Relaxed surfaces of BrAsZn2 (I-42d)

Miller indices refer to the conventional cell with roughly a = 5.8 Å, c = 11.5 Å. A slab's termination, or an adsorbate's site, needn't be the most stable one. Unless it was free, the lattice is the bulk crystal's, which may come from another functional.

A (101) slab (6 As, 6 Br and 12 Zn atoms), relaxed in r2SCAN+rVV10 with the first 10 atoms held:
24
Lattice="5.7563 0 0 -2.8782 6.5665 0 0 0 28.5422" pbc="T T F"
Zn 1.439 6.133 11.224
Br 2.878 4.043 12.144
Zn 1.136 2.086 12.791
Br 2.878 0.129 13.437
Zn -1.439 4.606 14.357
As 0 2.782 14.731
Zn 4.621 0.825 15.378
As 2.878 5.434 16.024
Zn 1.439 3.61 16.398
Br 2.878 1.52 17.318
Br -2.687 6.475 6.961
Br 2.913 2.693 8.22
Zn 1.779 4.901 8.195
Zn 1.457 0.643 9.062
As -0.049 5.324 9.563
Zn -1.096 3.286 10.154
As 0.049 1.354 10.835
Zn -1.646 6.14 17.892
Br 0.013 4.152 18.623
As 0.036 0.345 19.808
Zn 4.335 2.256 19.762
Zn 2.608 4.843 20.815
Zn 1.61 1.594 20.962
As 3.294 2.893 21.827

A (110) slab (6 As, 6 Br and 12 Zn atoms), relaxed in r2SCAN+rVV10 with the first 8 atoms held:
24
Lattice="7.1696 0 0 -2.5479 6.7016 0 0 0 24.5451" pbc="T T F"
Zn 3.404 2.336 11.04
As 3.585 0 11.255
Br -1.274 3.351 11.255
Zn -1.211 6.041 11.47
Zn 2.373 6.041 13.076
As 0 0 13.29
Br 2.311 3.351 13.29
Zn -0.181 2.336 13.505
As -1.112 3.152 6.551
Br 3.586 0.027 7.259
Zn -0.915 5.268 7.526
Zn 4.09 2.856 7.738
Zn 0.283 2.585 8.367
Br -2.455 6.623 9.055
As 2.349 3.363 9.189
Zn 2.077 5.695 9.401
Zn -1.508 5.695 15.144
As -1.236 3.363 15.356
Br 1.13 6.623 15.49
Zn 3.868 2.585 16.178
Zn 0.505 2.856 16.807
Zn 2.67 5.268 17.019
Br 0.001 0.027 17.286
As 2.473 3.152 17.994

A (211) slab (10 As, 10 Br and 20 Zn atoms), relaxed in r2SCAN+rVV10 with the first 16 atoms held:
40
Lattice="7.1696 0 0 0.2371 10.8452 0 0 0 27.1939" pbc="T T F"
Zn 5.158 9.85 11.19
Br 6.133 5.448 11.372
Br 4.859 1.578 12
Zn 3.641 6.308 11.951
Zn 2.367 2.599 12.182
As 3.822 8.554 12.629
Zn 1.574 9.247 12.678
As 2.548 4.684 13.258
Zn 0.3 5.216 13.705
Br 1.274 0.814 13.887
Zn 5.952 1.674 14.466
Br 0.237 7.79 14.516
Zn 4.915 8.811 14.697
As 6.133 3.92 15.144
Zn 3.884 4.613 15.194
As 4.859 0.051 15.773
Br 0.245 10.666 7.09
As 5.019 3.447 7.694
Zn 5.275 1.114 7.831
Br 3.964 10.189 8.824
Zn 3.068 3.248 8.923
Zn 1.23 0.024 9.286
Br 2.558 6.096 9.544
Zn 6.425 3.235 9.56
As 1.321 2.26 10.096
Zn 0.557 7.118 10.374
As 0.258 9.38 10.717
Br 3.744 7.007 16.413
Zn 2.69 0.33 16.622
Zn 1.42 8.162 17.013
Br 2.587 3.194 17.163
Zn 7.171 4.22 17.227
Zn 6.818 10.789 17.326
As 0.247 6.382 18.202
As 1.65 10.158 18.279
Br 6.126 2.441 18.833
Zn 4.083 3.733 19.091
Zn 5.432 6.291 19.401
Zn 2.029 6.004 19.625
As 3.873 5.313 20.833

A (102) slab (10 As, 10 Br and 20 Zn atoms), relaxed in r2SCAN+rVV10 with the first 8 atoms held:
40
Lattice="5.7563 0 0 0 16.4889 0 0 0 22.6164" pbc="T T F"
Zn 4.317 14.743 11.091
As 0 0.103 11.308
Zn 4.621 2.164 11.308
As 0 4.225 11.308
Br 0 8.348 11.308
Zn 4.014 10.409 11.308
Br 0 12.47 11.308
Zn 4.317 6.074 11.526
As 0.278 8.366 6.622
As 0.523 4.027 6.876
Zn 5.383 6.191 7.099
Br 0.114 12.587 7.117
Br 0.025 0.136 7.239
Zn 4.408 9.54 7.74
Zn 4.71 2.622 7.785
Zn 4.647 14.514 7.806
Zn 1.385 8.463 8.73
Zn 1.783 12.357 9.035
Zn 1.012 4.453 9.171
As 2.84 14.458 9.244
Br 2.907 2.088 9.308
Br 2.931 6.256 9.292
As 2.831 10.269 9.267
Zn 1.433 16.318 9.463
Zn 1.433 4.499 13.153
Br 2.907 2.24 13.308
As 2.831 10.549 13.349
Br 2.931 14.561 13.325
As 2.84 6.36 13.373
Zn 1.012 16.364 13.445
Zn 1.783 8.46 13.582
Zn 1.385 12.354 13.886
Zn 4.71 1.707 14.832
Zn 4.647 6.303 14.811
Zn 4.408 11.277 14.876
Br 0.025 4.193 15.378
Br 0.114 8.23 15.499
Zn 5.383 14.626 15.517
As 0.523 0.301 15.74
As 0.278 12.451 15.995
